Relaxed point defects in Zn3InAl5Se12 (C2)

Each is one defect in a periodic cell, named by the atoms that it adds and removes. Nearby atoms may have rearranged, and its site needn't be the most stable one. Unless it was free, the lattice is the bulk crystal's, which may come from another functional.

Zn in place of one Se atom (Al15In3Se35Zn10, charge -2), loosely relaxed in r2SCAN+rVV10:
63
Lattice="0 10.8568 0 -10.6281 5.4284 5.3148 5.3154 5.4284 10.6282" pbc="T T T"
Al 0.046 0.351 0.264
Se 0.857 4.182 1.748
Al -3.623 5.398 1.818
In -0.526 8.397 2.454
Zn -0.936 2.763 2.616
Se -5.419 6.724 2.72
Se -2.604 4.239 3.599
Se -2.838 9.546 3.555
Al -7.047 10.834 3.552
Se 0.015 12.062 4.297
Al -4.525 8.148 4.414
Zn -4.265 13.565 4.443
Se 0.015 6.559 4.57
Se -8.777 12.113 4.684
Se 2.588 9.517 5.218
Al -1.821 10.894 5.24
Se -6.134 14.91 5.237
Se -6.169 9.562 5.387
Se -3.573 6.623 6.06
Zn -8.085 8.165 6.094
Zn 0.771 13.531 6.105
Al 0.942 8.043 6.154
Se -3.562 12.101 6.256
Al -7.816 13.659 6.488
Se -0.724 9.606 7.03
Se -0.943 15.017 7.019
Al 3.452 10.796 7.073
Al -5.358 16.163 7.084
Zn -9.218 15.503 7.177
Se -7.143 6.693 7.946
Se 1.818 6.749 7.949
In -2.625 8.118 7.955
Se -6.914 11.975 7.981
Se 1.716 12.179 7.961
Zn -2.674 13.587 7.986
Al 0.077 16.185 8.787
Se -4.553 9.585 8.878
Al -8.801 10.782 8.867
Se -4.422 15.032 8.924
Se 4.333 15.075 9.083
Al -6.283 8.086 9.716
Zn 2.66 8.279 9.736
Se -1.75 12.133 9.726
Zn -6.144 13.5 9.745
Al 2.605 13.518 9.755
Se -1.733 6.598 9.863
Se 0.738 9.616 10.586
Se -7.918 9.489 10.7
Al -3.566 10.969 10.652
Se 0.921 14.956 10.65
Se 3.462 12.034 11.394
Se -5.332 17.496 11.405
Se 3.341 6.838 11.517
Al -0.824 8.11 11.541
Zn -0.98 13.597 11.53
Se -5.387 12.109 11.588
Se -2.685 15.139 12.336
Se -2.56 9.581 12.391
Zn -4.439 13.68 13.217
Se 0.054 17.579 13.253
In -4.47 18.991 13.418
Se -6.184 15.102 14.174
Se -3.539 12.228 14.896

Zn in place of one Se atom (Al15In3Se35Zn10, charge -4), relaxed in r2SCAN+rVV10:
63
Lattice="0 10.8568 0 -10.6281 5.4284 5.3148 5.3154 5.4284 10.6282" pbc="T T T"
Se -1.747 1.354 0.974
Se 0.759 4.399 1.79
In -0.296 7.905 2.212
Zn -0.878 2.848 2.688
Se -5.437 6.742 2.768
Se -2.567 9.449 3.475
Se -2.689 4.213 3.585
Al 1.637 5.586 3.63
Al -6.995 10.845 3.626
Al -4.367 8.163 4.388
Se 0.09 12.209 4.387
Zn -4.271 13.414 4.374
Se -8.712 7.033 4.579
Se -8.677 12.127 4.728
Se -0.175 6.611 4.757
Al -1.679 10.846 5.205
Se -6.064 14.825 5.165
Se 2.659 4.332 5.382
Se 2.509 9.366 5.379
Se -6.02 9.564 5.384
Al -10.423 5.698 5.487
Se -3.448 6.629 6.05
Zn 0.819 13.714 6.143
Se -3.467 12.01 6.175
Al 0.87 7.992 6.338
Al -7.848 13.728 6.303
Zn -7.937 8.378 6.624
Al -5.246 16.072 7.044
Se -0.736 9.639 7.14
Se -1 14.988 7.105
Se -9.066 15.63 7.306
Zn -7.164 6.331 7.831
Se 1.758 12.321 7.928
In -2.753 8.202 7.983
Zn -2.598 13.365 8.012
Se 1.779 6.654 8.081
Se -7.116 12.248 8.065
Se -4.632 9.752 8.831
Se -4.288 14.827 8.865
Al -0.035 16.185 8.875
Al -6.766 8.443 9.129
Se 4.528 14.977 9.247
Zn 2.751 8.195 9.797
Se -1.712 12.009 9.842
Al 2.608 13.628 9.766
Se -1.86 6.616 9.872
Zn -6.088 13.547 9.889
Se -6.072 17.349 10.279
Se 0.723 9.443 10.613
Se 0.867 14.969 10.708
Al -3.572 10.86 10.755
Se 3.229 11.902 11.24
Al -0.942 8.075 11.593
Zn -1.026 13.592 11.57
Se -5.32 12.115 11.714
Al -7.152 16.397 12.238
Al 1.562 10.766 12.426
Se -2.708 15.158 12.415
Se -2.732 9.39 12.455
In -4.811 18.298 13.075
Se 0.097 17.474 13.175
Zn -4.406 13.684 13.375
Se -6.245 15.125 14.074

Zn in place of one Se atom (Al15In3Se35Zn10, charge +3, atomic moments summing to 0.5 μB), loosely relaxed in r2SCAN+rVV10:
63
Lattice="0 10.8568 0 -10.6281 5.4284 5.3148 5.3154 5.4284 10.6282" pbc="T T T"
Al -0.005 0.099 0.065
Se -1.857 1.232 0.934
Se 0.755 4.245 1.687
Al -3.592 5.32 1.803
Zn -0.932 2.723 2.621
In -0.93 8.081 2.65
Se -5.246 12.102 2.633
Se -2.809 9.644 3.479
Se -2.594 4.2 3.606
Al -7.011 10.845 3.6
Al -4.522 8.166 4.304
Se 0.077 12.13 4.305
Zn -4.253 13.544 4.43
Se -8.751 6.644 4.461
Se -0.024 6.611 4.586
Se -8.923 11.962 4.591
Al -1.735 10.969 5.227
Se -6.319 14.733 5.194
Se -6.152 9.548 5.387
Se -3.755 6.566 5.916
Zn 0.811 13.575 6.089
Al -6.002 5.947 6.213
Zn -8.146 8.233 6.217
Al 0.906 8.159 6.189
Se -3.597 12.059 6.226
Al -7.989 13.481 6.278
Se -0.662 9.757 7.032
Se -0.954 15.084 6.957
Se -9.621 15.017 7.136
Al 3.428 10.684 7.173
In -2.643 8.157 7.724
Zn -2.173 13.224 7.718
Se 1.802 6.751 7.902
Se -7.259 6.696 8.042
Se -7.032 12.072 7.959
Se 1.742 12.175 7.959
Se -4.561 9.647 8.797
Al -8.867 10.75 8.818
Al 0.134 16.131 8.758
Se 4.276 15.082 8.889
Se 4.466 9.597 8.952
Al -6.28 8.217 9.59
Se -1.685 12.054 9.699
Al 2.614 13.519 9.722
Se -1.614 6.714 9.825
Zn 2.714 8.104 9.78
Zn -6.594 13.118 10.077
Se -8.011 14.987 10.533
Se 0.847 9.547 10.554
Al -3.539 10.905 10.58
Se -7.916 9.557 10.668
Se 0.984 14.996 10.66
Zn -3.328 16.503 11.058
Se 3.527 12.003 11.355
Zn -0.791 13.504 11.372
Se -5.436 17.574 11.407
Al -0.736 8.152 11.606
Se -5.31 12 11.677
Se -2.493 9.623 12.374
Se -2.615 14.829 12.501
Se -0.06 12.143 13.25
Zn -4.527 13.486 13.422
In -4.381 19.077 13.412

Zn in place of one Se atom (Al15In3Se35Zn10, charge -1, atomic moments summing to 0.5 μB), relaxed in r2SCAN+rVV10:
63
Lattice="0 10.8568 0 -10.6281 5.4284 5.3148 5.3154 5.4284 10.6282" pbc="T T T"
Al -0.06 0.208 0.206
Se 0.843 4.191 1.716
Al -3.594 5.4 1.824
In -0.725 8.556 2.429
Zn -0.915 2.765 2.623
Se -5.399 6.722 2.711
Se -2.581 4.234 3.6
Se -2.913 9.614 3.587
Al -7.057 10.821 3.565
Se 0.03 12.043 4.284
Se 0.009 6.696 4.445
Al -4.545 8.126 4.434
Zn -4.246 13.553 4.43
Se -8.781 12.142 4.694
Se 2.608 9.523 5.219
Se -6.092 14.957 5.205
Al -1.817 10.92 5.271
Se -6.189 9.545 5.403
Se -3.549 6.627 6.066
Al 0.935 8.073 6.141
Zn -8.089 8.153 6.14
Zn 0.785 13.534 6.095
Se -3.569 12.117 6.265
Al -7.722 13.671 6.399
Se -0.728 9.617 7.042
Se -0.931 15.034 6.979
Al 3.47 10.779 7.09
Al -5.327 16.169 7.094
Zn -9.153 15.419 7.29
Se 1.81 6.744 7.919
Se -7.141 6.673 7.958
In -2.629 8.127 7.972
Se -6.909 12.022 7.965
Se 1.717 12.161 7.95
Zn -2.649 13.6 7.977
Al -8.814 10.826 8.81
Al 0.067 16.19 8.769
Se -4.566 9.589 8.876
Se -4.395 15.039 8.931
Se 4.31 15.051 9.026
Al -6.302 8.1 9.724
Zn 2.677 8.226 9.736
Se -1.738 12.131 9.715
Al 2.566 13.51 9.74
Zn -6.116 13.513 9.759
Se -1.731 6.599 9.873
Se 0.787 9.597 10.597
Al -3.562 10.976 10.641
Se 0.907 14.964 10.642
Se -7.948 9.527 10.66
Se 3.491 12.086 11.403
Se -5.337 17.497 11.399
Al -0.812 8.115 11.541
Zn -0.986 13.592 11.525
Se 3.346 6.789 11.558
Se -5.385 12.097 11.599
Se -2.54 9.6 12.382
Se -2.718 15.072 12.398
Zn -4.454 13.595 13.3
Se 0.035 17.574 13.262
In -4.438 18.989 13.381
Se -6.177 15.077 14.206
Se -3.551 12.104 15.018

Zn in place of one Se atom (Al15In3Se35Zn10, charge -5, atomic moments summing to 0.7 μB), relaxed in r2SCAN+rVV10:
63
Lattice="0 10.8568 0 -10.6281 5.4284 5.3148 5.3154 5.4284 10.6282" pbc="T T T"
Se -1.754 1.366 0.96
Se 0.757 4.413 1.783
In -0.294 7.909 2.208
Zn -0.885 2.865 2.673
Se -5.446 6.742 2.759
Se -2.566 9.442 3.467
Se -2.701 4.199 3.581
Al 1.617 5.588 3.641
Al -6.988 10.832 3.632
Al -4.354 8.129 4.402
Se 0.102 12.244 4.355
Zn -4.271 13.394 4.397
Se -8.714 7.039 4.599
Se -8.682 12.114 4.714
Se -0.182 6.636 4.755
Al -1.621 10.829 5.187
Se -6.095 14.795 5.158
Se 2.597 4.339 5.418
Se 2.591 9.351 5.35
Se -6.011 9.552 5.381
Al -10.423 5.706 5.501
Se -3.457 6.614 6.026
Se -3.428 11.98 6.166
Zn 0.792 13.703 6.16
Al 0.906 8.028 6.308
Al -7.9 13.733 6.306
Zn -7.926 8.392 6.648
Al -5.25 16.1 6.989
Se -0.584 9.723 7.065
Se -0.998 14.987 7.128
Se -9.075 15.656 7.323
Zn -7.146 6.358 7.846
Se 1.79 12.314 7.925
Zn -2.602 13.356 8.003
Se 1.779 6.659 8.065
In -2.754 8.307 8.051
Se -7.159 12.264 8.057
Se 4.377 9.7 8.764
Se -4.831 9.901 8.85
Se -4.298 14.832 8.815
Al -0.018 16.177 8.906
Al -6.792 8.492 9.167
Se 4.55 14.961 9.268
Zn 2.728 8.2 9.777
Se -1.755 11.993 9.847
Al 2.636 13.595 9.774
Se -1.814 6.5 9.941
Zn -6.041 13.519 9.873
Se -6.046 17.386 10.272
Se 0.702 9.43 10.615
Al -3.641 10.835 10.733
Se 0.902 14.928 10.71
Se 3.235 11.871 11.261
Al -0.942 8.009 11.571
Zn -1.03 13.58 11.558
Se -5.327 12.127 11.751
Al -7.123 16.397 12.218
Se -2.739 9.355 12.412
Al 1.542 10.752 12.427
Se -2.71 15.138 12.435
In -4.799 18.294 13.067
Se 0.108 17.462 13.198
Zn -4.407 13.685 13.396

Zn in place of one Al atom (Al14In3Se36Zn10, charge -1), relaxed in r2SCAN+rVV10:
63
Lattice="0 10.8568 0 -10.6281 5.4284 5.3148 5.3154 5.4284 10.6282" pbc="T T T"
Se -1.822 1.249 0.946
Al -3.597 5.349 1.82
Zn -0.861 2.734 2.648
Se -5.343 6.742 2.685
In -0.883 8.138 2.654
Se -2.605 4.183 3.595
Se -2.798 9.635 3.559
Al -4.499 8.13 4.427
Se 0.07 12.118 4.369
Zn -4.345 13.577 4.465
Se 0.015 6.627 4.562
Se -8.824 12.048 4.569
Se 2.614 9.562 5.279
Al -1.756 10.998 5.316
Se -6.245 14.975 5.25
Se 2.684 4.18 5.398
Se -6.149 9.555 5.363
Se -3.561 6.623 6.066
Zn 0.836 13.623 6.134
Zn -8.031 8.108 6.191
Al 0.97 8.128 6.208
Se -3.593 12.119 6.25
Al -7.884 13.552 6.214
Se -9.77 9.619 7.017
Se -0.938 15.046 7.028
Se -0.736 9.624 7.064
Al 3.525 10.798 7.134
Se -9.601 15.056 7.061
Al -5.407 16.231 7.125
Se -7.158 6.698 7.976
Se 1.815 6.745 7.952
In -2.689 8.174 7.985
Se -7.055 12.163 7.951
Se 1.736 12.166 7.981
Zn -2.664 13.597 7.981
Al -8.796 10.75 8.837
Al 0.053 16.217 8.798
Se 4.466 9.603 8.928
Se -4.563 9.662 8.857
Se 4.298 15.05 8.868
Se -4.397 15.051 8.898
Zn -6.306 8.12 9.743
Se -1.69 12.13 9.687
Al 2.579 13.557 9.706
Zn 2.732 8.151 9.793
Zn -6.123 13.583 9.776
Se -1.747 6.627 9.874
Se 0.83 9.561 10.585
Al -3.537 10.979 10.585
Se 0.944 14.995 10.662
Se 3.516 12.052 11.369
Se -5.304 17.427 11.386
Al -0.818 8.128 11.531
Zn -0.955 13.587 11.476
Se -5.361 12.114 11.553
Se -2.691 15.042 12.34
Se -2.524 9.625 12.376
In -4.442 18.951 13.249
Zn -4.438 13.585 13.27
Se 0.044 17.587 13.255
Al -1.711 16.2 14.128
Se -3.481 12.119 14.98
Al -5.303 10.991 15.927

Zn in place of one In atom (Al15In2Se36Zn10, charge -1), relaxed in r2SCAN+rVV10:
63
Lattice="0 10.8568 0 -10.6281 5.4284 5.3148 5.3154 5.4284 10.6282" pbc="T T T"
Al 0.007 0.094 0.049
Se -1.834 1.266 0.936
Se 0.851 4.182 1.702
Al -3.553 5.388 1.818
Zn -0.884 2.734 2.656
Se -5.351 6.728 2.688
Zn -0.886 8.135 2.657
Se -2.699 9.55 3.53
Se -2.618 4.182 3.609
Al -4.452 8.154 4.374
Se 0.068 12.118 4.37
Se -0.001 6.702 4.469
Zn -4.357 13.579 4.473
Se -8.818 12.049 4.57
Se -6.127 9.554 5.345
Se 2.611 9.565 5.277
Al -1.774 10.954 5.263
Se -6.269 14.976 5.286
Se -3.571 6.622 6.056
Al 0.935 8.111 6.16
Zn -8.037 8.155 6.151
Se -3.589 12.099 6.24
Zn 0.807 13.576 6.161
Al -7.946 13.58 6.257
Se -0.926 15.058 7.009
Se -0.738 9.636 7.064
Al 3.486 10.781 7.143
Se -9.699 14.978 7.1
Al -5.374 16.212 7.131
Se 1.803 6.755 7.928
Se -7.041 12.153 7.941
Zn -2.647 13.59 7.944
Se -7.133 6.734 7.997
In -2.645 8.135 7.955
Se 1.748 12.181 8.015
Al -8.846 10.82 8.808
Al 0.068 16.208 8.796
Se -4.565 9.623 8.875
Se -4.38 15.039 8.907
Se 4.283 15.071 8.872
Al -6.295 8.138 9.723
Se -1.71 12.127 9.686
Zn 2.743 8.16 9.779
Al 2.619 13.539 9.781
Zn -6.133 13.582 9.767
Se -1.731 6.634 9.882
Se 0.852 9.577 10.587
Al -3.539 10.998 10.624
Se -7.937 9.574 10.662
Se 0.94 14.99 10.662
Se -5.341 17.488 11.371
Al -0.782 8.138 11.534
Se 3.547 12.127 11.475
Zn -0.948 13.583 11.489
Se -5.369 12.123 11.568
Se -2.705 15.034 12.346
Se -2.519 9.621 12.375
Zn -4.432 13.575 13.314
Se 0.054 17.584 13.257
In -4.439 18.992 13.302
Al -1.706 16.206 14.121
Se -6.147 15.057 14.242
Se -3.487 12.091 15.017

Al in place of one Se atom (Al16In3Se35Zn9, charge +1), loosely relaxed in r2SCAN+rVV10:
63
Lattice="0 10.8568 0 -10.6281 5.4284 5.3148 5.3154 5.4284 10.6282" pbc="T T T"
Al -3.603 5.389 1.807
In -0.753 8.76 2.012
Zn -0.958 2.761 2.462
Se -2.869 9.571 3.493
Se -2.587 4.188 3.577
Al -7.129 10.846 3.688
Se 0.045 6.948 4.124
Se 0.136 11.916 4.12
Al -4.529 8.106 4.39
Zn -4.32 13.551 4.406
Se -8.999 6.416 4.586
Se -8.841 12.292 4.844
Al -1.794 10.826 5.187
Se 2.631 4.146 5.298
Se -6.161 15.01 5.288
Se -6.188 9.48 5.441
Se -3.491 6.633 6.039
Al 0.844 8.048 6.076
Zn -8.127 8.106 6.092
Zn 0.845 13.507 6.06
Se -3.494 12.097 6.177
Al -7.786 13.843 6.595
Se -0.91 15 6.866
Se -9.791 9.595 6.966
Se -0.732 9.619 7.014
Al -5.198 16.151 7.106
Al 3.549 10.825 7.163
Se 1.749 6.72 7.823
Se -6.894 12.05 7.921
Se 1.655 12.068 7.884
Zn -2.589 13.554 7.923
Se -7.019 6.728 7.999
In -2.631 8.12 7.982
Al -8.684 15.726 8.41
Al -8.823 10.854 8.718
Al 0.021 16.159 8.708
Se 4.116 15.027 8.779
Se -4.553 9.618 8.87
Se 4.448 9.569 8.915
Se -4.309 15.002 8.943
Zn 2.584 8.213 9.658
Se -1.717 12.146 9.723
Zn -5.947 13.399 9.738
Al 2.452 13.468 9.657
Al -6.25 8.181 9.824
Se -1.75 6.569 9.865
Se 0.753 9.581 10.588
Se -7.896 14.853 10.619
Se 0.852 14.953 10.597
Al -3.511 10.955 10.654
Al 4.935 16.29 10.697
Se 3.457 12.087 11.311
Se -5.294 17.519 11.435
Se 3.205 6.761 11.512
Al -0.821 8.078 11.546
Se -5.354 12.031 11.632
Zn -1.038 13.616 11.559
Se -2.517 9.587 12.401
Se -2.786 15.028 12.547
Se -0.099 12.127 13.331
Se -0.041 17.538 13.303
Zn -4.45 13.452 13.411
In -4.432 19.042 13.435

Al in place of one Se atom (Al16In3Se35Zn9, charge +3), loosely relaxed in r2SCAN+rVV10:
63
Lattice="0 10.8568 0 -10.6281 5.4284 5.3148 5.3154 5.4284 10.6282" pbc="T T T"
Se -1.607 6.831 0.844
Se 0.821 4.183 1.652
Al -3.451 5.462 1.829
Zn -0.942 2.786 2.511
In -0.459 8.577 2.615
Se -5.327 6.695 2.667
Al 1.697 5.317 3.512
Se -2.771 9.606 3.531
Al 1.417 10.571 3.462
Se -2.55 4.202 3.611
Zn -4.277 13.554 4.35
Al -4.475 8.104 4.363
Se -0.061 12.198 4.449
Se -0.075 6.662 4.479
Se -8.844 11.923 4.513
Se -6.292 14.953 5.165
Se -6.165 9.524 5.304
Se 2.58 9.464 5.33
Se 2.655 4.114 5.354
Al -1.914 10.87 5.354
Al -7.337 13.044 5.949
Zn -8.111 8.196 6.042
Se -3.649 6.58 6.064
Al 0.813 8.001 6.241
Se -3.65 12.16 6.245
Zn 0.85 13.648 6.352
Se -0.962 15.081 7.002
Se -0.798 9.591 7.1
Al -5.393 16.083 7.078
Al 3.482 10.855 7.203
Se 1.798 6.705 7.949
Se -7.292 6.598 7.954
In -2.717 8.061 7.993
Se -7.105 12.13 8.047
Zn -2.638 13.588 7.969
Se 1.695 12.137 8.08
Se -4.675 9.555 8.811
Se 4.281 14.996 8.768
Al 0.029 16.186 8.833
Se -4.388 15.064 8.911
Se -1.748 12.051 9.627
Al -6.351 8.086 9.762
Zn 2.629 8.205 9.753
Zn -6.01 13.539 9.754
Al 2.595 13.568 9.802
Se -1.738 6.638 9.912
Al 5.059 5.907 10.154
Se 0.885 9.663 10.609
Al -3.596 10.945 10.562
Se 0.904 14.963 10.689
Zn -0.959 13.481 11.434
Se -5.357 17.437 11.358
Se 3.403 6.648 11.549
Al -0.755 8.175 11.509
Se -5.424 12.067 11.55
Se -2.704 14.988 12.221
Se -2.505 9.652 12.334
Zn -4.411 13.58 13.179
Se 0.049 17.57 13.211
In -4.345 18.98 13.245
Al -1.696 16.112 13.998
Se -6.166 14.989 14.2
Se -3.458 12.057 14.948

Al in place of one Se atom (Al16In3Se35Zn9, charge +5), loosely relaxed in r2SCAN+rVV10:
63
Lattice="0 10.8568 0 -10.6281 5.4284 5.3148 5.3154 5.4284 10.6282" pbc="T T T"
Al -0.034 0.128 0.029
Se -1.878 1.225 0.956
Se 0.791 4.194 1.653
Zn -0.901 2.71 2.624
In -0.895 8.093 2.619
Se -2.8 9.653 3.426
Se -2.589 4.2 3.582
Al -6.984 10.888 3.614
Al -4.481 8.177 4.257
Se 0.075 12.085 4.31
Zn -4.248 13.557 4.405
Se -0.02 6.575 4.535
Se -8.884 12.006 4.613
Se 2.526 9.569 5.232
Al -1.778 10.964 5.202
Se -6.275 14.845 5.181
Se -6.151 9.499 5.346
Se -3.553 6.583 5.926
Zn -8.148 8.17 6.127
Zn 0.818 13.544 6.06
Al 0.865 8.085 6.176
Se -3.635 12.05 6.208
Al -7.962 13.558 6.278
Al -5.71 5.797 6.492
Se -0.959 15.061 6.91
Se -0.777 9.641 7.025
Se -9.623 15.065 7.099
Al 3.348 10.615 7.213
Zn -2.199 13.218 7.69
In -2.791 8.26 7.752
Se 1.786 6.746 7.916
Se -7.025 12.104 7.924
Se 1.722 12.173 7.949
Se -7.214 6.659 8.022
Al 0.177 16.047 8.693
Se -4.623 9.699 8.783
Al -8.847 10.736 8.768
Se 4.232 15.097 8.854
Se 4.446 9.608 8.987
Al -6.306 8.214 9.581
Se -1.688 6.72 9.743
Se -1.69 12.058 9.68
Al 2.61 13.506 9.72
Zn 2.692 8.1 9.825
Zn -6.667 13.162 10.04
Se 0.827 9.579 10.514
Al -3.56 10.97 10.582
Se -7.92 9.55 10.653
Se 0.976 15.001 10.656
Al -3.327 16.522 11.055
Se 3.549 12.005 11.337
Zn -0.749 13.467 11.362
Se -5.413 17.55 11.421
Al -0.744 8.219 11.595
Se -5.37 12.035 11.625
Se -2.523 9.642 12.35
Al 1.74 10.756 12.406
Se -2.644 14.861 12.475
Se 0.067 17.553 13.209
Se -0.064 12.117 13.274
Zn -4.646 13.444 13.431
In -4.38 19.145 13.486
Se -3.466 12.05 15.001

Al in place of one Se atom (Al16In3Se35Zn9, charge -1), loosely relaxed in r2SCAN+rVV10:
63
Lattice="0 10.8568 0 -10.6281 5.4284 5.3148 5.3154 5.4284 10.6282" pbc="T T T"
Al 0.088 0.362 0.277
Se 0.851 4.164 1.733
Al -3.592 5.39 1.831
Zn -0.951 2.757 2.588
In -0.611 8.356 2.567
Se -5.404 6.709 2.711
Se -2.856 9.549 3.534
Se -2.602 4.213 3.617
Al -7.049 10.852 3.581
Se 0.053 12.009 4.243
Al -4.532 8.125 4.413
Zn -4.292 13.551 4.446
Se -0.003 6.532 4.556
Se -8.781 12.157 4.723
Al -1.811 10.868 5.23
Se -6.151 14.94 5.243
Se -6.148 9.565 5.399
Se -3.551 6.622 6.06
Al 0.939 8.022 6.148
Zn -8.067 8.184 6.08
Zn 0.81 13.504 6.116
Se -3.536 12.093 6.242
Al -7.825 13.737 6.513
Se -0.717 9.595 7.016
Se -0.924 14.985 6.995
Al 3.465 10.793 7.064
Al -5.317 16.151 7.087
Al -9.293 15.616 7.543
Se -7.134 6.678 7.937
Se 1.833 6.72 7.922
In -2.623 8.116 7.968
Se -6.937 12.007 7.959
Se 1.742 12.169 7.981
Zn -2.641 13.557 7.99
Al -8.799 10.773 8.838
Al 0.085 16.167 8.768
Se -4.561 9.584 8.868
Se -4.387 15.016 8.921
Se 4.378 15.075 9.124
Al -6.275 8.084 9.728
Zn 2.673 8.24 9.718
Se -1.73 12.115 9.736
Zn -6.099 13.476 9.735
Al 2.63 13.534 9.772
Se -1.712 6.592 9.859
Se -8.031 14.917 10.504
Se 0.786 9.609 10.59
Al -3.561 10.963 10.648
Se 0.924 14.953 10.646
Se -7.921 9.486 10.683
Se 3.518 12.062 11.432
Se -5.32 17.486 11.396
Se 3.354 6.802 11.508
Al -0.799 8.111 11.534
Zn -0.98 13.599 11.533
Se -5.383 12.097 11.595
Se -2.547 9.571 12.374
Se -2.683 15.135 12.373
Zn -4.427 13.655 13.233
Se 0.055 17.575 13.257
In -4.45 18.985 13.409
Se -6.184 15.082 14.163
Se -3.495 12.197 14.913

Al in place of one Se atom (Al16In3Se35Zn9, charge -3), relaxed in r2SCAN+rVV10:
63
Lattice="0 10.8568 0 -10.6281 5.4284 5.3148 5.3154 5.4284 10.6282" pbc="T T T"
Se 0.86 4.169 1.748
In -0.276 8.473 2.29
Zn -0.953 2.734 2.548
Se -5.407 6.704 2.703
Se -2.757 9.488 3.537
Se -2.642 4.183 3.568
Al -4.498 8.151 4.379
Se 0.012 12.178 4.385
Se 0.007 6.577 4.521
Zn -4.385 13.585 4.455
Se -8.757 12.067 4.592
Al -1.826 10.88 5.211
Se 2.667 9.502 5.345
Se -6.17 9.555 5.326
Se -6.258 14.922 5.292
Al -10.393 16.197 5.681
Zn -8.103 8.178 6.039
Se -3.587 6.609 6.051
Al 0.927 8.033 6.128
Se -3.572 12.097 6.224
Zn 0.826 13.598 6.191
Al -8.253 13.903 6.484
Se -0.732 9.603 7.01
Se -0.946 15.035 7.042
Al -5.37 16.142 7.081
Al 3.513 10.763 7.189
Se 1.796 6.75 7.944
In -2.642 8.117 7.939
Se -7.033 12.105 7.871
Se -7.06 6.804 7.964
Se 1.736 12.156 7.992
Zn -2.671 13.56 7.965
Al -9.189 15.817 7.958
Al -8.792 10.826 8.831
Al 0.064 16.204 8.808
Se -4.549 9.622 8.876
Se -4.405 15.021 8.909
Se 4.297 15.072 8.947
Se -1.712 12.099 9.689
Zn -6.14 13.466 9.67
Al 2.63 13.525 9.749
Al -6.25 8.132 9.774
Zn 2.74 8.153 9.8
Se -1.754 6.608 9.874
Se 0.8 9.553 10.585
Al -3.536 10.975 10.646
Se 0.937 14.965 10.647
Se -7.906 9.541 10.688
Se 3.471 12.066 11.406
Se -5.329 17.472 11.405
Se 3.511 6.671 11.496
Al -0.812 8.11 11.543
Zn -0.938 13.562 11.493
Se -5.367 12.117 11.555
Se -2.686 15.032 12.308
Se -2.552 9.578 12.378
Al 1.713 10.83 12.422
Se 0.073 17.555 13.225
Zn -4.415 13.575 13.302
In -4.468 18.96 13.412
Al -1.741 16.237 14.103
Se -6.125 15.043 14.277
Se -3.502 12.095 14.961

Al in place of one Se atom (Al16In3Se35Zn9, charge +2, atomic moments summing to 0.5 μB), loosely relaxed in r2SCAN+rVV10:
63
Lattice="0 10.8568 0 -10.6281 5.4284 5.3148 5.3154 5.4284 10.6282" pbc="T T T"
Se 0.827 4.176 1.659
Al -3.562 5.396 1.82
In -0.638 8.602 2.273
Zn -0.946 2.776 2.51
Se -2.831 9.59 3.488
Se -2.586 4.185 3.602
Al -7.087 10.814 3.615
Se 0.1 11.993 4.218
Se -0.023 6.787 4.293
Al -4.507 8.107 4.379
Zn -4.32 13.538 4.402
Se -8.893 6.506 4.472
Se -8.862 12.195 4.749
Al -1.816 10.839 5.236
Se 2.655 4.134 5.327
Se -6.205 15.014 5.251
Se -6.166 9.501 5.409
Se -3.525 6.622 6.044
Al 0.835 8.026 6.138
Zn -8.115 8.16 6.07
Se -3.53 12.106 6.201
Zn 0.859 13.55 6.157
Al -7.779 13.693 6.415
Se -0.924 15.018 6.897
Se -0.742 9.614 7.044
Al 3.508 10.828 7.15
Al -5.246 16.141 7.095
Se 1.773 6.703 7.866
Se -6.973 12.081 7.949
Se 1.661 12.083 7.95
Zn -2.599 13.561 7.936
Se -7.105 6.691 7.965
In -2.654 8.111 7.982
Al -8.869 15.809 8.468
Al 0.023 16.159 8.739
Se -4.592 9.604 8.848
Al -8.856 10.811 8.77
Se 4.185 14.998 8.808
Se 4.429 9.563 8.888
Se -4.33 15.02 8.928
Zn 2.593 8.192 9.689
Se -1.721 12.123 9.704
Zn -5.961 13.44 9.732
Al 2.483 13.49 9.714
Al -6.278 8.148 9.797
Se -1.747 6.586 9.871
Al 4.997 5.659 10.466
Se 0.797 9.594 10.595
Al -3.538 10.958 10.624
Se -7.959 14.85 10.585
Se 0.875 14.968 10.63
Se 3.538 12.113 11.351
Se -5.319 17.479 11.396
Al -0.806 8.1 11.531
Zn -1.009 13.592 11.523
Se 3.272 6.717 11.555
Se -5.377 12.047 11.605
Se -2.51 9.609 12.376
Se -2.752 15.038 12.463
Se -0.067 12.132 13.314
Zn -4.441 13.516 13.318
Se -0.011 17.551 13.276
In -4.397 19.006 13.35
